Relaxed structures from a DFT study of a single Rh adatom at an A step (with a square microfacet), with Ni in every second site of its edge, of Rh(111)

They can include metastable forms and reference structures, such as a clean host or a free molecule. Learned potentials proposed many of the starting structures, and made any amorphous part.

A clean slab (Ni2Rh78, net moment 0.1 μB), relaxed in r2SCAN+rVV10 with the first 40 atoms held:
80
Lattice="10.7147 0 0 0 11.0444 0 0 0 24.2" pbc="T T F"
Rh 0 1.299 2
Rh 2.679 1.299 2
Rh 5.357 1.299 2
Rh 8.036 1.299 2
Rh 1.339 10.07 2.459
Rh 4.018 10.07 2.459
Rh 6.697 10.07 2.459
Rh 9.375 10.07 2.459
Rh 0 7.796 2.919
Rh 2.679 7.796 2.919
Rh 5.357 7.796 2.919
Rh 8.036 7.796 2.919
Rh 1.339 5.522 3.378
Rh 4.018 5.522 3.378
Rh 6.697 5.522 3.378
Rh 9.375 5.522 3.378
Rh 0 3.248 3.837
Rh 2.679 3.248 3.837
Rh 5.357 3.248 3.837
Rh 8.036 3.248 3.837
Rh 1.339 0.974 4.297
Rh 4.018 0.974 4.297
Rh 6.697 0.974 4.297
Rh 9.375 0.974 4.297
Rh 0 9.745 4.756
Rh 2.679 9.745 4.756
Rh 5.357 9.745 4.756
Rh 8.036 9.745 4.756
Rh 1.339 7.471 5.216
Rh 4.018 7.471 5.216
Rh 6.697 7.471 5.216
Rh 9.375 7.471 5.216
Rh 0 5.197 5.675
Rh 2.679 5.197 5.675
Rh 5.357 5.197 5.675
Rh 8.036 5.197 5.675
Rh 1.339 2.924 6.134
Rh 4.018 2.924 6.134
Rh 6.697 2.924 6.134
Rh 9.375 2.924 6.134
Rh 2.68 0.653 6.585
Rh 5.356 0.653 6.585
Rh 8.038 0.653 6.585
Rh 10.713 0.653 6.585
Rh 1.339 9.437 7.028
Rh 4.018 9.432 7.024
Rh 6.697 9.437 7.028
Rh 9.375 9.432 7.024
Rh 0 7.167 7.493
Rh 2.679 7.167 7.493
Rh 5.357 7.167 7.493
Rh 8.036 7.167 7.493
Rh 1.339 4.893 7.93
Rh 4.018 4.888 7.927
Rh 6.697 4.893 7.93
Rh 9.375 4.888 7.927
Rh -0.001 2.592 8.394
Rh 2.679 2.592 8.394
Rh 5.357 2.592 8.394
Rh 8.037 2.592 8.394
Rh 1.339 0.32 8.916
Rh 4.018 0.33 8.935
Rh 6.697 0.32 8.916
Rh 9.375 0.33 8.935
Rh 0 9.113 9.291
Rh 2.679 9.113 9.291
Rh 5.357 9.113 9.291
Rh 8.036 9.113 9.291
Rh 1.339 6.839 9.754
Rh 4.018 6.825 9.754
Rh 6.697 6.839 9.754
Rh 9.375 6.825 9.754
Rh 0.002 4.561 10.194
Rh 2.677 4.561 10.194
Rh 5.359 4.561 10.194
Rh 8.034 4.561 10.194
Ni 4.018 2.411 10.501
Ni 9.375 2.411 10.501
Rh 1.339 2.339 10.593
Rh 6.697 2.339 10.593

A clean slab (Ni2Rh78), relaxed in PBEsol with the first 40 atoms held:
80
Lattice="10.692 0 0 0 11.0211 0 0 0 24.1489" pbc="T T F"
Rh 0 1.297 1.996
Rh 2.673 1.297 1.996
Rh 5.346 1.297 1.996
Rh 8.019 1.297 1.996
Rh 1.337 10.049 2.454
Rh 4.01 10.049 2.454
Rh 6.683 10.049 2.454
Rh 9.355 10.049 2.454
Rh 0 7.78 2.913
Rh 2.673 7.78 2.913
Rh 5.346 7.78 2.913
Rh 8.019 7.78 2.913
Rh 1.337 5.511 3.371
Rh 4.01 5.511 3.371
Rh 6.683 5.511 3.371
Rh 9.355 5.511 3.371
Rh 0 3.241 3.829
Rh 2.673 3.241 3.829
Rh 5.346 3.241 3.829
Rh 8.019 3.241 3.829
Rh 1.337 0.972 4.288
Rh 4.01 0.972 4.288
Rh 6.683 0.972 4.288
Rh 9.355 0.972 4.288
Rh 0 9.725 4.746
Rh 2.673 9.725 4.746
Rh 5.346 9.725 4.746
Rh 8.019 9.725 4.746
Rh 1.337 7.455 5.205
Rh 4.01 7.455 5.205
Rh 6.683 7.455 5.205
Rh 9.355 7.455 5.205
Rh 0 5.186 5.663
Rh 2.673 5.186 5.663
Rh 5.346 5.186 5.663
Rh 8.019 5.186 5.663
Rh 1.337 2.917 6.122
Rh 4.01 2.917 6.122
Rh 6.683 2.917 6.122
Rh 9.355 2.917 6.122
Rh 2.674 0.652 6.563
Rh 5.345 0.652 6.563
Rh 8.02 0.652 6.563
Rh 10.691 0.652 6.563
Rh 1.337 9.419 7.005
Rh 4.01 9.418 7.007
Rh 6.683 9.419 7.005
Rh 9.355 9.418 7.007
Rh -0.001 7.158 7.469
Rh 2.674 7.158 7.469
Rh 5.345 7.158 7.469
Rh 8.02 7.158 7.469
Rh 1.337 4.884 7.898
Rh 4.01 4.883 7.899
Rh 6.683 4.884 7.898
Rh 9.355 4.883 7.899
Rh 0.002 2.584 8.362
Rh 2.671 2.584 8.362
Rh 5.348 2.584 8.362
Rh 8.017 2.584 8.362
Rh 1.337 0.319 8.896
Rh 4.01 0.338 8.904
Rh 6.683 0.319 8.896
Rh 9.355 0.338 8.904
Rh 0.002 9.093 9.261
Rh 2.671 9.093 9.261
Rh 5.348 9.093 9.261
Rh 8.017 9.093 9.261
Rh 1.337 6.811 9.716
Rh 4.01 6.8 9.721
Rh 6.683 6.811 9.716
Rh 9.355 6.8 9.721
Rh 0 4.556 10.15
Rh 2.673 4.556 10.15
Rh 5.346 4.556 10.15
Rh 8.019 4.556 10.15
Ni 4.01 2.417 10.444
Ni 9.355 2.417 10.444
Rh 1.337 2.353 10.546
Rh 6.683 2.353 10.546

A clean slab (Ni2Rh78, net moment 0.7 μB), relaxed in RPBE with the first 40 atoms held:
80
Lattice="10.9002 0 0 0 11.2357 0 0 0 24.6191" pbc="T T F"
Rh 0 1.322 2.035
Rh 2.725 1.322 2.035
Rh 5.45 1.322 2.035
Rh 8.175 1.322 2.035
Rh 1.363 10.244 2.502
Rh 4.088 10.244 2.502
Rh 6.813 10.244 2.502
Rh 9.538 10.244 2.502
Rh 0 7.931 2.969
Rh 2.725 7.931 2.969
Rh 5.45 7.931 2.969
Rh 8.175 7.931 2.969
Rh 1.363 5.618 3.437
Rh 4.088 5.618 3.437
Rh 6.813 5.618 3.437
Rh 9.538 5.618 3.437
Rh 0 3.305 3.904
Rh 2.725 3.305 3.904
Rh 5.45 3.305 3.904
Rh 8.175 3.305 3.904
Rh 1.363 0.991 4.371
Rh 4.088 0.991 4.371
Rh 6.813 0.991 4.371
Rh 9.538 0.991 4.371
Rh 0 9.914 4.839
Rh 2.725 9.914 4.839
Rh 5.45 9.914 4.839
Rh 8.175 9.914 4.839
Rh 1.363 7.601 5.306
Rh 4.088 7.601 5.306
Rh 6.813 7.601 5.306
Rh 9.538 7.601 5.306
Rh 0 5.287 5.773
Rh 2.725 5.287 5.773
Rh 5.45 5.287 5.773
Rh 8.175 5.287 5.773
Rh 1.363 2.974 6.241
Rh 4.088 2.974 6.241
Rh 6.813 2.974 6.241
Rh 9.538 2.974 6.241
Rh 2.726 0.665 6.685
Rh 5.449 0.665 6.685
Rh 8.177 0.665 6.685
Rh 10.899 0.665 6.685
Rh 1.363 9.602 7.137
Rh 4.088 9.6 7.137
Rh 6.813 9.602 7.137
Rh 9.538 9.6 7.137
Rh -0.001 7.297 7.611
Rh 2.726 7.297 7.611
Rh 5.45 7.297 7.611
Rh 8.176 7.297 7.611
Rh 1.363 4.978 8.048
Rh 4.088 4.977 8.049
Rh 6.813 4.978 8.048
Rh 9.538 4.977 8.049
Rh 0.002 2.631 8.524
Rh 2.723 2.631 8.524
Rh 5.452 2.631 8.524
Rh 8.173 2.631 8.524
Rh 1.363 0.325 9.065
Rh 4.088 0.341 9.071
Rh 6.813 0.325 9.065
Rh 9.538 0.341 9.071
Rh 0.003 9.271 9.437
Rh 2.722 9.271 9.437
Rh 5.453 9.271 9.437
Rh 8.172 9.271 9.437
Rh 1.363 6.943 9.903
Rh 4.088 6.93 9.908
Rh 6.813 6.943 9.903
Rh 9.538 6.93 9.908
Rh 0.001 4.647 10.346
Rh 2.724 4.647 10.346
Rh 5.451 4.647 10.346
Rh 8.174 4.647 10.346
Ni 4.088 2.461 10.654
Ni 9.538 2.461 10.654
Rh 1.363 2.398 10.757
Rh 6.813 2.398 10.757
